Relaxed point defects in TaAuK2O4 (P4/mmm)

Each is one defect in a periodic cell, named by the atoms that it adds and removes. Nearby atoms may have rearranged, and its site needn't be the most stable one. Unless it was free, the lattice is the bulk crystal's, which may come from another functional.

One Ta vacancy (Au8K16O32Ta7, charge -5), loosely relaxed in r2SCAN:
63
Lattice="0 8.013 -7.8806 8.013 0 -7.8806 -8.013 0 -7.8806" pbc="T T T"
O 0.003 8.011 -21.517
Au 0.002 8.011 -19.636
O 0.002 4.124 -17.747
K -1.982 6.029 -17.725
K 1.984 6.029 -17.728
O -3.885 8.012 -17.747
O 0.002 8.01 -17.672
O 3.891 8.01 -17.747
O 0.002 2.182 -15.762
O -2.025 4.041 -15.761
Ta 0.003 3.99 -15.762
O 2.027 4.043 -15.762
O -3.97 5.987 -15.763
O -0.001 6.037 -15.761
O 3.969 5.986 -15.762
O -1.974 8.01 -15.762
Ta 4.023 8.012 -15.762
O 5.831 8.011 -15.761
K -1.834 1.835 -13.934
K 1.841 1.839 -13.928
K -6.173 6.174 -13.936
K 6.175 6.173 -13.929
O -4.01 4.012 -13.787
O 4.006 4.008 -13.787
O 0.002 4.128 -13.777
K -1.982 6.031 -13.8
K 1.983 6.032 -13.796
Au -4.008 4.007 -11.822
Au 0.002 4.005 -11.822
Au 4.008 4.005 -11.822
O 0.003 8.012 -10.007
O 0 3.885 -9.867
O -4.004 4.003 -9.856
O 4.01 4.002 -9.857
K -1.981 1.98 -9.847
K 1.984 1.981 -9.844
K -6.172 1.839 -9.714
K 6.177 1.836 -9.707
K -1.837 6.173 -9.715
K 1.838 6.174 -9.709
O -5.829 0 -7.881
Ta -4.021 0.002 -7.882
Ta 0.001 0 -7.881
O 1.977 0.002 -7.882
O -3.968 2.026 -7.881
O 0.003 1.975 -7.883
O 3.973 2.026 -7.88
Ta -4.005 4.007 -7.881
O -2.025 3.969 -7.881
Ta 0 4.023 -7.882
O 2.027 3.971 -7.882
Ta 4.008 4.006 -7.881
O 0 5.831 -7.881
O -0.001 0.004 -5.972
O -3.888 0.003 -5.897
O 3.886 0.001 -5.897
K -1.981 1.983 -5.916
K 1.983 1.984 -5.919
O 0 3.888 -5.896
Au 0.002 0.001 -4.007
Au -4.005 0 -3.941
Au 4.007 0 -3.941
Au 0.001 4.006 -3.941

One Ta vacancy (Au8K16O32Ta7, charge -4, atomic moments summing to 0.9 μB), relaxed in r2SCAN:
63
Lattice="0 8.013 -7.8806 8.013 0 -7.8806 -8.013 0 -7.8806" pbc="T T T"
Au 0.002 8.012 -19.638
O 0.003 4.122 -17.746
K -2.001 6.009 -17.72
K 2 6.013 -17.724
O -3.885 8.012 -17.747
O 0.003 8.01 -17.702
O 3.892 8.009 -17.746
O 0.004 2.177 -15.76
O -2.023 4.039 -15.761
Ta 0.002 3.988 -15.761
O 2.026 4.041 -15.761
O -3.972 5.988 -15.763
O -0.003 6.048 -15.762
O 3.972 5.988 -15.762
O -1.964 8.008 -15.763
Ta 4.026 8.012 -15.761
O 5.837 8.01 -15.76
K -1.862 1.862 -13.935
K 1.865 1.863 -13.929
K -6.148 6.149 -13.937
K 6.151 6.15 -13.929
O -4.008 4.01 -13.788
O 4.006 4.008 -13.788
O 0.002 4.128 -13.777
K -2.001 6.013 -13.804
K 1.998 6.017 -13.799
O 0.001 0 -13.632
Au -4.007 4.007 -11.822
Au 0.002 4.005 -11.822
Au 4.009 4.006 -11.821
O 0.003 8.011 -10.014
O 0 3.886 -9.866
O -4.004 4.003 -9.855
O 4.01 4.003 -9.856
K -1.997 1.996 -9.845
K 2.005 2.001 -9.839
K -6.152 1.86 -9.713
K 6.154 1.859 -9.705
K -1.859 6.153 -9.714
K 1.862 6.152 -9.708
O -5.834 0.002 -7.881
Ta -4.024 0.001 -7.882
Ta 0.001 0 -7.882
O 1.967 0.004 -7.883
O -3.97 2.024 -7.881
O 0.006 1.965 -7.883
O 3.975 2.024 -7.88
Ta -4.005 4.006 -7.881
O -2.023 3.971 -7.881
Ta 0 4.025 -7.882
O 2.025 3.973 -7.882
Ta 4.008 4.006 -7.881
O -0.002 5.836 -7.881
O -3.889 0.003 -5.897
O -0.002 0.004 -5.945
O 3.886 0.001 -5.897
K -1.997 1.998 -5.919
K 2.002 2.002 -5.923
O -0.001 3.889 -5.897
Au 0.001 0 -4.007
Au -4.006 0 -3.941
Au 4.008 0 -3.941
Au -0.001 4.007 -3.941

One interstitial O atom (Au8K16O33Ta8, charge -1, atomic moments summing to 0.8 μB), relaxed in r2SCAN:
65
Lattice="0 8.013 -7.8806 8.013 0 -7.8806 -8.013 0 -7.8806" pbc="T T T"
O -0.116 8.01 -21.723
Au -0.183 8.008 -19.735
O 2.006 8.011 -19.732
K 2.003 6.076 -17.854
O 0.006 3.996 -17.759
K -2.016 6.001 -17.779
O -4.016 8.006 -17.753
O -0.121 8.007 -17.745
O 4.13 8.007 -17.744
O 0.005 2.002 -15.792
O -2.001 4.002 -15.794
Ta 0.01 4.003 -15.792
O 2.005 4.002 -15.791
O -4.007 6.002 -15.794
O 0.005 6.002 -15.793
O 4.005 6.002 -15.794
O -6.007 8.009 -15.75
Ta -3.997 8.009 -15.773
O -2.001 8.008 -15.791
Ta -0.007 8.01 -15.814
O 2.006 8.008 -15.841
Ta 4.016 8.01 -15.813
O 6.012 8.009 -15.792
K -2.017 2.004 -13.807
O -4.006 4.004 -13.826
O 0.002 4.007 -13.826
O 4.006 4.008 -13.826
K -1.985 6.003 -13.807
K 2.005 6.019 -13.816
K 5.997 6.003 -13.807
O -3.885 8.01 -13.842
O 0.018 8.012 -13.833
O 3.993 8.01 -13.832
K 2.007 1.93 -13.733
K -6.008 6.077 -13.735
Au -4.008 4 -11.852
Au 0.005 4.008 -11.852
Au 4.007 4.008 -11.852
Au -3.819 8.008 -11.853
Au 0.004 8.011 -11.853
Au 4.006 8.008 -11.853
K 2.005 1.931 -9.971
K -6.008 1.989 -9.892
K -2.016 2.003 -9.899
K 6.025 2.003 -9.899
O -4.007 3.997 -9.879
O 0.005 4.002 -9.879
O 4.007 4.002 -9.879
K -1.987 6.002 -9.898
K 2.004 6.016 -9.891
O 0.014 8.008 -9.874
O -4.007 2.002 -7.913
O 0.005 2.002 -7.912
O 4.006 2.002 -7.911
Ta -4.012 4.003 -7.912
O -2.001 4.002 -7.913
Ta 0.01 4.003 -7.912
O 2.005 4.002 -7.912
Ta 4.001 4.003 -7.912
O 0.005 6.002 -7.914
Ta -0.007 8.01 -7.893
K -1.986 2.004 -5.926
K 2.006 1.988 -5.935
O 0.002 4.003 -5.946
Au 0.004 3.999 -3.972

One interstitial Ta atom (Au8K16O32Ta9, charge +5), loosely relaxed in r2SCAN:
65
Lattice="0 8.013 -7.8806 8.013 0 -7.8806 -8.013 0 -7.8806" pbc="T T T"
K -1.8 5.942 -17.874
K 1.992 5.957 -17.861
O -3.83 7.808 -17.87
O -0.018 7.978 -17.781
O 4.01 7.967 -17.766
O 0.107 3.916 -17.666
Ta -3.834 7.845 -16.045
O 0.172 1.862 -15.85
O -1.986 3.92 -15.763
O 0.093 5.937 -15.797
O 3.904 5.939 -15.79
Ta 0.054 7.993 -15.811
O 1.988 7.995 -15.816
Ta 3.93 7.996 -15.81
Ta -0.099 4.032 -15.725
O -2.006 7.967 -15.739
O 5.983 7.962 -15.724
O -4.063 6.031 -15.61
O 1.999 3.492 -15.333
Ta 1.992 1.516 -14.966
O 0.594 0.503 -13.862
O -0.008 7.952 -13.88
O 3.968 7.965 -13.884
O -3.972 3.96 -13.774
K -1.995 1.942 -13.715
O -0.156 4.026 -13.75
O 4.137 4.027 -13.747
K -6.021 5.938 -13.694
K -2.087 6.018 -13.712
K 1.987 5.996 -13.735
K 6.064 6.009 -13.709
K 1.982 2.806 -12.507
Au 0.28 0.14 -11.873
Au -0.079 7.894 -11.931
Au 4.06 7.883 -11.949
Au 3.672 0.174 -11.832
Au -4.022 3.95 -11.786
Au -0.337 4.192 -11.755
Au 4.309 4.196 -11.752
K -6.03 1.953 -10.303
K -1.971 2.009 -9.975
K 5.958 2.01 -9.967
K -2.211 5.949 -9.98
K 1.979 5.89 -9.969
O -0.182 7.84 -9.961
O -4.138 3.914 -9.782
O -0.108 4.11 -9.781
O 4.087 4.129 -9.777
K 1.986 2.019 -9.721
O -6.015 0.04 -8.277
Ta -0.197 7.844 -8.118
O -4.193 1.844 -7.974
O -0.014 1.965 -7.91
O 3.993 1.972 -7.914
O -2.043 3.928 -7.879
O 1.99 3.976 -7.865
Ta -0.002 3.927 -7.837
Ta 3.977 3.932 -7.837
Ta -3.934 4.034 -7.841
O 0.012 6.015 -7.742
O -4.712 0.603 -5.893
O -0.057 3.955 -5.894
K -2.046 1.936 -5.838
K 1.988 1.966 -5.839
Au -0.005 3.949 -3.909

One interstitial Ta atom (Au8K16O32Ta9, charge +4, atomic moments summing to 0.8 μB), loosely relaxed in r2SCAN:
65
Lattice="0 8.013 -7.8806 8.013 0 -7.8806 -8.013 0 -7.8806" pbc="T T T"
K -1.853 5.96 -17.828
K 1.985 5.979 -17.848
O -3.843 7.877 -17.834
O -0.039 7.983 -17.782
O 4.018 7.977 -17.757
O 0.092 3.934 -17.677
O -6.041 7.99 -16.223
Ta -3.898 7.867 -15.977
O 0.178 1.87 -15.856
O -1.976 3.898 -15.756
O 0.102 5.933 -15.795
O 3.899 5.955 -15.78
Ta 0.018 7.996 -15.811
O 1.98 8.005 -15.819
Ta 3.924 8 -15.796
Ta -0.079 4.02 -15.727
Ta 4.062 4.031 -15.72
O -2.013 7.945 -15.724
O 5.989 7.977 -15.698
O -4.023 5.999 -15.627
O 2.002 3.503 -15.383
Ta 2.058 1.469 -14.99
O 0.634 0.443 -13.864
O -0.002 7.957 -13.875
O 3.956 7.973 -13.861
O -3.972 3.954 -13.769
K -1.987 1.944 -13.723
O -0.147 4.039 -13.748
O 4.127 4.035 -13.741
K -6.02 5.936 -13.708
K -2.08 6.015 -13.72
K 1.984 6.007 -13.741
K 6.046 6.022 -13.715
K 1.976 2.753 -12.59
Au 0.262 0.131 -11.879
Au -0.093 7.905 -11.925
Au 4.047 7.92 -11.915
Au 3.731 0.142 -11.848
Au -4.022 3.962 -11.786
Au 7.991 3.964 -11.792
Au -0.314 4.186 -11.755
Au 4.284 4.175 -11.75
K -6.039 1.976 -10.289
K 1.986 5.892 -9.976
O -0.227 7.856 -9.962
K -1.994 2.006 -9.944
K 5.956 2.008 -9.949
K -2.198 5.953 -9.947
O -4.139 3.949 -9.789
O -0.101 4.101 -9.785
O 4.081 4.103 -9.78
K 1.985 2.018 -9.737
Ta -0.173 7.869 -8.107
O -4.106 1.918 -7.958
O -0.025 1.971 -7.908
O 3.988 1.972 -7.905
O -2.042 3.958 -7.874
O 1.99 3.977 -7.863
Ta -0.011 3.943 -7.839
Ta 3.98 3.943 -7.834
O -0.004 6.014 -7.753
O -4.619 0.427 -5.952
K -2.048 1.938 -5.856
K 1.98 1.967 -5.854
O -0.059 3.96 -5.894

O in place of one K atom (Au8K15O33Ta8, charge -3), relaxed in r2SCAN:
64
Lattice="0 8.013 -7.8806 8.013 0 -7.8806 -8.013 0 -7.8806" pbc="T T T"
O -0.034 7.984 -21.744
O 0.008 3.996 -17.762
K -2.004 6.011 -17.836
K 2.009 6.035 -17.799
Ta 0.022 0.02 -15.758
O -0.035 2.004 -15.828
O -2.003 4.011 -15.809
Ta 0.023 3.983 -15.757
O 2.001 4.041 -15.83
Ta 3.985 3.984 -15.758
O -4 6.004 -15.819
O -0.006 6.008 -15.808
O 4.012 6.008 -15.809
O -6.01 7.975 -15.833
O -1.999 8.004 -15.819
Ta -0.009 8.004 -15.807
Ta 4.013 8.005 -15.808
O 6.009 8.007 -15.81
O 2.002 7.99 -15.736
O -0.03 4.036 -13.851
O 4.036 4.037 -13.86
O -3.962 7.97 -13.873
K -1.956 1.997 -13.786
O -3.997 4.022 -13.821
K -2.012 6.018 -13.775
K 2.008 5.963 -13.787
K 6.007 6.013 -13.751
K -6.004 6.07 -13.782
O -0.015 8.004 -13.821
O 4.017 8.004 -13.82
O 2.122 1.861 -12.204
Au 0.171 0.165 -11.874
Au 3.84 0.162 -11.876
Au 3.843 3.837 -11.873
Au 0.125 3.88 -11.87
Au -4.018 3.995 -11.851
O -4.012 0.004 -9.889
O 0.045 0.04 -9.855
K -6.007 1.999 -9.863
K -1.985 1.997 -9.914
K 5.984 1.995 -9.917
O -4.015 3.994 -9.884
O 0.043 3.959 -9.862
O 3.964 3.956 -9.856
K -2.016 6.021 -9.935
K 2.006 5.99 -9.914
O 3.968 0.037 -9.848
K 2.002 2.002 -9.768
O -3.968 2.002 -7.953
Ta -4.029 0.021 -7.878
O -0.022 2.005 -7.858
O 4.027 2.004 -7.855
O -2.001 4.012 -7.933
Ta -0.008 4.014 -7.922
O 2 4.028 -7.858
Ta 4.015 4.014 -7.925
O -0.007 6.006 -7.934
K -2.063 1.995 -5.902
K 2.004 2.002 -5.939
O -0.018 4.023 -5.938
Au 0.011 0.012 -3.97
Au 3.996 0.009 -3.972
Au 0.01 3.995 -3.968
O 0.009 0.008 -2.003

O in place of one K atom (Au8K15O33Ta8, charge -2, atomic moments summing to 0.8 μB), relaxed in r2SCAN:
64
Lattice="0 8.013 -7.8806 8.013 0 -7.8806 -8.013 0 -7.8806" pbc="T T T"
O -0.128 8.009 -21.727
O 2.002 7.871 -19.661
O 0.002 4.025 -17.759
K -2.017 6.04 -17.778
K 2.003 6.057 -17.805
Ta 0.014 0.054 -15.75
O -0.02 2.039 -15.803
O -2.006 4.038 -15.804
Ta 0.02 4.023 -15.771
Ta 3.986 4.024 -15.771
O 2.005 4.056 -15.804
O -4.008 6.032 -15.805
O 0.003 6.04 -15.804
O 4.007 6.039 -15.804
K -1.994 2.038 -13.806
O -4.009 4.031 -13.829
O -0.039 4.086 -13.835
O 4.047 4.085 -13.834
K -1.991 6.044 -13.819
K 2.004 6.041 -13.819
K 6.001 6.044 -13.819
K -6.01 6.123 -13.751
O -3.874 8.006 -13.846
Au -0.16 0.039 -11.865
Au -4.009 4.024 -11.853
Au 0.007 4.042 -11.868
Au 4.004 4.042 -11.867
K 2.006 1.944 -10.064
O -4.017 0.029 -9.871
O -0.121 0.045 -9.872
O 4.125 0.044 -9.87
K -6.009 2.022 -9.866
K -2.02 2.034 -9.899
K 6.026 2.033 -9.898
O -4.006 4.025 -9.878
O 0.019 4.021 -9.891
O 3.994 4.021 -9.89
K -1.988 6.041 -9.896
K 2.004 6.053 -9.889
O 2.005 0.033 -7.962
O -6.008 0.013 -7.894
O -2.002 0.03 -7.912
Ta -0.014 0.032 -7.943
Ta 4.019 0.034 -7.942
O 6.013 0.03 -7.914
Ta -4.022 0.055 -7.868
O -3.982 2.038 -7.924
O 0.001 2.037 -7.914
O 4.01 2.036 -7.914
O -1.997 4.038 -7.926
Ta 0.006 4.042 -7.923
O 2.005 4.033 -7.917
Ta 4.001 4.044 -7.922
O 0.006 6.033 -7.926
O 0.02 0.038 -5.954
O 3.99 0.037 -5.953
K 2.004 2.025 -5.956
K -2.011 2.038 -5.925
O 0.003 4.032 -5.95
Au -3.846 0.034 -3.984
Au 0.008 0.038 -3.972
Au 4.002 0.034 -3.971
Au 0.004 4.023 -3.973
O 0.015 0.033 -1.992

O in place of one Ta atom (Au8K16O33Ta7, charge +1, atomic moments summing to 3.6 μB), loosely relaxed in r2SCAN:
64
Lattice="0 8.013 -7.8806 8.013 0 -7.8806 -8.013 0 -7.8806" pbc="T T T"
Au -3.96 8.001 -19.72
Au 0.019 7.994 -19.585
K -2.042 5.986 -17.78
K 2.05 5.962 -17.793
O -3.921 8.005 -17.759
O 0.006 3.935 -17.709
O 0.098 7.921 -17.694
O 4.066 8.008 -17.715
O 1.98 3.933 -15.765
O -1.984 4.003 -15.764
Ta -0.013 4.14 -15.764
O -3.964 5.984 -15.77
O 0.048 5.983 -15.763
O 4.074 6.032 -15.766
O -1.931 7.963 -15.773
O 2.036 7.968 -15.766
O -0.21 1.831 -15.744
K 1.962 1.915 -13.854
K -6.126 6.127 -13.894
K 6.098 6.059 -13.855
O 0.003 3.948 -13.819
O -4.007 4.012 -13.792
O 3.991 4.024 -13.798
K -2.043 5.989 -13.755
O 0.075 7.937 -13.838
O -3.923 8.009 -13.777
O 4.061 8.012 -13.819
K -2.039 2.037 -13.715
K 2.052 5.963 -13.739
O -0.04 0.05 -13.543
Au 0.033 7.977 -11.946
Au -4.02 4.024 -11.823
Au 0.01 3.957 -11.837
Au 3.996 4.02 -11.83
Au -3.954 7.999 -11.814
K -2.021 2.024 -9.889
K 2.029 2.046 -9.898
K 5.986 2.022 -9.917
O 0.004 3.916 -9.872
O -4.021 4.02 -9.855
O 4.016 4 -9.86
K -6.052 1.911 -9.795
K -1.914 6.064 -9.792
K 1.908 6.108 -9.762
O -5.865 0.03 -7.885
Ta -4.07 0 -7.887
Ta 3.878 0.015 -7.886
Ta -0.068 0.071 -7.888
O 6.154 0.202 -7.859
O 7.505 0.498 -7.91
O 0.054 1.929 -7.885
O -3.945 2.018 -7.887
O 4.007 1.988 -7.885
Ta -3.979 3.982 -7.886
O -2.018 3.95 -7.886
O 2.032 3.972 -7.887
Ta 3.988 4.027 -7.885
Ta 0.002 4.079 -7.886
O -0.032 5.874 -7.889
K -2.019 2.023 -5.888
K 2.027 2.045 -5.876
O 0.006 3.926 -5.897
Au 0.011 3.951 -3.931
O 0.011 0.006 -2.226

O in place of one Ta atom (Au8K16O33Ta7, charge -1, atomic moments summing to 1.8 μB), loosely relaxed in r2SCAN:
64
Lattice="0 8.013 -7.8806 8.013 0 -7.8806 -8.013 0 -7.8806" pbc="T T T"
Au 0.002 4.08 -19.714
Au -0.026 7.982 -19.569
K 2.006 5.992 -17.754
O -0.002 4.127 -17.75
K -2.025 5.998 -17.728
O 3.994 8.009 -17.718
O 6.049 7.758 -15.96
O -0.043 2.156 -15.79
Ta -3.985 4.028 -15.763
Ta -0.001 3.957 -15.765
O 2.011 4.03 -15.763
Ta 3.979 3.985 -15.765
O -2.028 4.065 -15.764
O -3.954 5.986 -15.763
O 3.959 5.998 -15.757
O -5.857 7.98 -15.772
Ta 3.924 7.989 -15.761
O 0.029 6.083 -15.713
Ta -0.047 7.975 -15.737
O 7.349 7.357 -15.471
K -1.874 1.9 -13.899
K 1.877 1.882 -13.917
K -6.095 6.133 -13.896
O -4.032 3.986 -13.8
O 3.994 4.001 -13.79
O -0.006 4.085 -13.777
K -2.029 5.991 -13.778
K 2.013 5.983 -13.752
O 4.073 8.006 -13.809
K 5.956 5.971 -13.721
O 0.072 0.045 -13.55
Au -3.951 0.008 -11.831
Au 4.022 0.012 -11.814
Au -4.042 3.971 -11.829
Au 0.008 4.027 -11.816
Au 3.979 3.975 -11.815
K -2.071 5.958 -10
O -0.034 7.937 -10.035
O -3.898 0.001 -9.867
K -2.027 2.008 -9.875
K 2.027 2.032 -9.87
O -4.023 3.989 -9.855
O 0.064 0.066 -9.767
K 6.116 1.907 -9.776
O -0.004 4.003 -9.839
O 3.98 3.975 -9.844
K 1.941 6.115 -9.779
K -6.149 1.857 -9.734
O -0.245 6.08 -8.119
Ta -4.057 0.004 -7.88
O -1.937 0.027 -7.855
O 2.042 0.036 -7.851
O -3.977 2.019 -7.881
O 4.065 1.974 -7.88
Ta -0.028 3.935 -7.883
O -2.018 3.987 -7.878
O 1.969 4.065 -7.881
O 0.021 2.051 -7.845
O -3.917 0.004 -5.895
O 0.079 0.11 -5.925
K -2.034 2.019 -5.874
K 2.046 2.05 -5.878
O -0.018 4.105 -5.933
Au 0.014 0.001 -4.015

O in place of one Ta atom (Au8K16O33Ta7, charge -3), loosely relaxed in r2SCAN:
64
Lattice="0 8.013 -7.8806 8.013 0 -7.8806 -8.013 0 -7.8806" pbc="T T T"
O 0.537 7.765 -21.64
Au 0.02 7.798 -19.752
K 1.985 5.983 -17.756
O -3.903 8.008 -17.777
O 3.838 8.007 -17.782
O -0.01 4.04 -17.725
K -2.035 5.985 -17.747
O -2.032 4.023 -15.774
O 2.006 4.03 -15.774
O -3.96 5.986 -15.765
O 3.887 6.004 -15.763
O -0.029 6.062 -15.842
Ta -4.03 8.006 -15.789
Ta -0.043 7.98 -15.833
Ta 3.949 8.01 -15.8
O -0.018 2.159 -15.65
Ta -0.007 3.958 -15.745
O 7.693 7.27 -14.89
K -1.908 1.834 -13.911
K 1.959 1.929 -13.907
O -3.962 3.936 -13.801
O 3.964 3.993 -13.801
O -0.014 4.17 -13.752
K -5.802 5.906 -13.782
K -1.992 6.037 -13.813
K 1.949 6.042 -13.807
K 5.832 5.988 -13.754
Au -0.024 8.007 -11.967
Au -3.969 3.968 -11.83
Au 3.963 3.988 -11.83
Au 7.994 3.992 -11.801
Au -0.017 4.114 -11.783
O -0.017 7.962 -10.081
O -0.111 0.068 -9.957
K -2.018 2.03 -9.895
K 1.958 2.036 -9.903
O -3.99 4.033 -9.865
O 3.977 4.01 -9.866
O -0.014 4.151 -9.8
K -6.214 1.82 -9.732
K 6.183 1.819 -9.733
K -1.892 6.194 -9.727
K 1.869 6.201 -9.729
O -1.977 0.072 -7.967
O 1.9 0.092 -8.003
O -0.054 2.082 -7.961
O -5.825 0.045 -7.895
O 5.752 0.032 -7.918
O 3.913 2.038 -7.918
O -3.942 2.056 -7.91
Ta -4.031 4.006 -7.908
O 1.984 4.031 -7.859
Ta 4.023 3.984 -7.91
O -2.007 4.118 -7.853
Ta -0.009 3.967 -7.839
O 0.16 6.028 -7.612
O -0.024 0.058 -6.07
O -3.856 0.013 -5.927
O 3.809 0.02 -5.93
K -2.015 1.985 -5.915
K 1.967 1.982 -5.917
O -0.026 3.899 -5.88
Au -4.02 0.014 -3.97
Au 3.961 0.019 -3.967

O in place of one Ta atom (Au8K16O33Ta7, charge -5), loosely relaxed in r2SCAN:
64
Lattice="0 8.013 -7.8806 8.013 0 -7.8806 -8.013 0 -7.8806" pbc="T T T"
O 0.026 7.855 -21.465
Au 0.007 4.023 -19.705
Au 0.011 7.926 -19.602
O 0.013 4.155 -17.751
K 2.006 6.038 -17.754
K -1.997 6.036 -17.743
O -0.226 0.935 -15.785
O 0.064 2.293 -15.753
Ta -3.977 4.003 -15.765
O -2.002 4.029 -15.764
Ta 3.997 4.015 -15.765
Ta 0.025 4.135 -15.761
O 2.024 4.066 -15.763
O -3.925 5.967 -15.766
O 3.915 5.952 -15.765
O -0.019 6.058 -15.763
O 5.766 7.791 -15.768
O -5.797 7.929 -15.764
O -1.965 8 -15.764
O 1.962 7.951 -15.771
K -1.814 1.759 -13.941
K 1.824 1.771 -13.924
K -6.121 6.119 -13.932
K 6.144 6.107 -13.904
O -3.984 3.986 -13.79
O 3.996 3.977 -13.788
O 0.011 4.167 -13.774
K -2 6.042 -13.789
K 2.008 6.044 -13.778
Au 0.009 7.92 -11.935
Au -4.009 0.014 -11.826
Au 4.004 0.014 -11.827
Au -4.003 3.977 -11.826
Au 0.007 4.029 -11.821
Au 4.012 3.977 -11.823
O 0.019 7.818 -10.074
O -3.87 0.003 -9.873
O 3.864 0.018 -9.875
K -1.982 1.995 -9.86
K 1.982 1.999 -9.861
O 0.006 3.882 -9.868
O -4.016 3.974 -9.861
O 4.031 3.98 -9.859
O -0.01 0.039 -9.777
K -6.21 1.755 -9.718
K 6.198 1.758 -9.718
K -1.877 6.096 -9.745
K 1.896 6.111 -9.717
Ta -4.002 0.011 -7.886
Ta 3.992 0.006 -7.886
Ta -0.004 0.06 -7.886
O -3.987 2.01 -7.885
O 0.025 1.996 -7.891
O 4.015 2.004 -7.886
O -2.022 3.965 -7.884
Ta 0.004 4.046 -7.884
O 2.047 3.959 -7.883
O 0.02 5.84 -7.882
O -0.005 0.06 -5.997
O -3.874 0.009 -5.899
O 3.861 0.024 -5.898
K -1.981 1.996 -5.912
K 1.983 2 -5.912
O 0.005 3.88 -5.898

O in place of one Ta atom (Au8K16O33Ta7, charge -7), loosely relaxed in r2SCAN:
64
Lattice="0 8.013 -7.8806 8.013 0 -7.8806 -8.013 0 -7.8806" pbc="T T T"
O 0.214 7.975 -21.456
Au -0.012 4.027 -19.707
Au 0.096 8.001 -19.59
O -0.039 4.153 -17.754
K 1.993 5.993 -17.752
O 3.865 7.961 -17.757
O -3.81 8.005 -17.736
K -1.92 6.052 -17.61
O 2.044 4.136 -15.864
O 0.316 2.247 -15.764
Ta 0.025 4.005 -15.774
O -3.95 5.925 -15.807
O 5.771 7.798 -15.795
O -5.832 7.939 -15.798
Ta -4.036 7.99 -15.803
O -1.974 3.975 -15.735
Ta 3.991 3.971 -15.715
O 3.961 5.975 -15.702
O 0.067 6.058 -15.73
O -1.98 7.969 -15.669
Ta 3.896 7.965 -15.734
K -6.08 6.087 -13.963
K 1.939 1.835 -13.895
O 3.859 3.703 -13.891
K 6.329 6.217 -13.944
K -1.864 1.898 -13.774
O -3.995 3.972 -13.785
O 0.009 4.141 -13.774
K -2.013 5.992 -13.805
K 1.993 5.971 -13.783
O -3.911 7.975 -13.788
Au 4.302 5.12 -11.901
Au 0.032 7.956 -11.902
Au -3.991 3.99 -11.828
Au 0.007 3.995 -11.824
Au -4.026 7.958 -11.831
Au 4.019 7.967 -11.828
O 0.042 7.882 -10.038
K 6.108 1.901 -9.859
K -2.01 1.994 -9.861
K 2.006 1.989 -9.885
O 0.004 3.839 -9.873
O -3.951 4.028 -9.875
O -0.096 0.023 -9.763
K -6.125 1.796 -9.79
O 3.998 3.72 -9.778
K -1.861 6.078 -9.755
K 1.927 6.07 -9.752
O 1.953 0.04 -7.952
O -3.968 1.962 -7.986
Ta -0.045 0.013 -7.861
O 6.883 0.712 -7.871
O -0.027 1.97 -7.877
O 2.029 3.882 -7.861
Ta 4.034 3.934 -7.945
O -2.007 3.97 -7.859
Ta 0.01 4.006 -7.88
O 0.062 5.809 -7.926
O 4.061 1.919 -7.811
O 0.047 0.056 -5.971
O 3.784 0.021 -5.912
K -2.048 2.024 -5.873
K 2.005 2.009 -5.872
O 0.016 3.885 -5.899

O in place of one Ta atom (Au8K16O33Ta7, charge -2, atomic moments summing to 0.9 μB), loosely relaxed in r2SCAN:
64
Lattice="0 8.013 -7.8806 8.013 0 -7.8806 -8.013 0 -7.8806" pbc="T T T"
O 0.53 7.759 -21.637
Au 0.02 7.787 -19.745
K 1.991 5.972 -17.752
O 3.802 8.009 -17.78
O -0.01 4.077 -17.728
K -2.04 5.976 -17.746
Ta -0.043 7.983 -15.856
O -2.031 4.027 -15.781
O 2.005 4.037 -15.776
Ta 3.981 4.006 -15.784
O -3.966 5.991 -15.768
O 3.896 6.007 -15.764
O -0.03 6.076 -15.806
Ta -4.044 8.009 -15.789
Ta 3.962 8.011 -15.799
O -0.016 2.158 -15.709
Ta -0.007 3.957 -15.749
O 7.684 7.261 -14.885
K -1.881 1.821 -13.931
K 1.939 1.926 -13.92
O -3.954 3.937 -13.802
O 3.962 3.991 -13.801
O -0.017 4.139 -13.755
K -5.81 5.893 -13.774
K -2.018 6.015 -13.822
K 1.973 6.017 -13.814
K 5.837 5.97 -13.74
Au 3.969 0.014 -11.848
Au -3.961 3.967 -11.831
Au 3.957 3.985 -11.83
Au 7.993 3.998 -11.802
Au -0.018 4.116 -11.784
O -0.019 7.96 -10.095
O -3.86 0 -9.892
O -0.116 0.047 -9.936
K -2.017 2.042 -9.892
K 1.957 2.046 -9.896
O -3.986 4.033 -9.864
O 3.968 4.006 -9.865
O -0.014 4.16 -9.8
K -6.164 1.889 -9.748
K 6.133 1.886 -9.75
K -1.939 6.136 -9.735
K 1.916 6.136 -9.731
O -5.842 0.046 -7.962
O 5.766 0.035 -7.989
O -0.054 2.072 -7.953
O -1.969 0.069 -7.886
O 1.892 0.09 -7.942
O 3.916 2.036 -7.918
O -3.947 2.053 -7.913
O 1.98 4.031 -7.856
Ta 4.024 3.984 -7.906
O -2.006 4.115 -7.852
Ta -0.01 3.963 -7.834
O 0.165 6.039 -7.625
O -0.013 0.078 -6
O -3.913 0.014 -5.925
O 3.856 0.018 -5.927
K -2.049 2.007 -5.92
K 2.007 2.012 -5.921
O -0.03 3.897 -5.88
Au -0.012 0 -4.082
Au 3.983 0.021 -3.962
